Crystal record: K2PbPCl (Cmmm)

The formula and the starting structure were drawn at random, so another structure may well be more stable.

Structure relaxed by r2SCAN in the program VASP. Relaxed separately: PBE (GPAW) and the machine-learned potential SevenNet-l3i5.

Computing times, on virtual CPUs of a shared server
Method | k-points | One run
r2SCAN (VASP) | 5×5×5 | not given
r2SCAN (GPAW) | 5×5×5 | 2.6 min on 2 CPUs
PBE (GPAW) | 5×5×5 | 1.7 min on 2 CPUs
SCAN (VASP) | 5×5×5 | not given
SevenNet-l3i5 | n/a | under 1 s on 1 CPU
One run is the wall time to compute the 5-atom cell from scratch, at fixed geometry with those k-points, plus any analysis of its bands, orbitals and charges, which differs between methods.

The formation energy's elemental references include orthorhombic P.

The crystal is orthorhombic (Cmmm). Its primitive cell in JSON:
{"lattice_angstrom": [[3.196, -5.0391, 0.0], [3.196, 5.0391, 0.0], [0.0, 0.0, 5.1822]], "species": ["P", "Cl", "K", "K", "Pb"], "fractional": [[0.5, 0.5, 0.5], [0.0, 0.0, 0.0], [0.8329, 0.1671, 0.5], [0.1671, 0.8329, 0.5], [0.5, 0.5, 0.0]]}

Property | Method and value
Formation energy (eV/atom) | r2SCAN gives −0.785, PBE gives −0.659, SevenNet-l3i5 gives −0.667
Volume per atom (Å³) | r2SCAN gives 33.38, PBE gives 34.50, SevenNet-l3i5 gives 34.88
Bulk modulus (GPa) | SevenNet-l3i5 gives 23
Highest TO phonon at Γ (cm⁻¹) | PBE gives 307, SevenNet-l3i5 gives 146

It has no band gap in r2SCAN. Local-orbital LDA in the program SIESTA disagrees on the volume per atom, giving 30.64 Å³. The hybrid HSE06 in the program VASP has no result, as it failed a test of convergence.

At 0 K, PBE finds it unstable, with imaginary vibration at the zone centre (down to 151i cm⁻¹).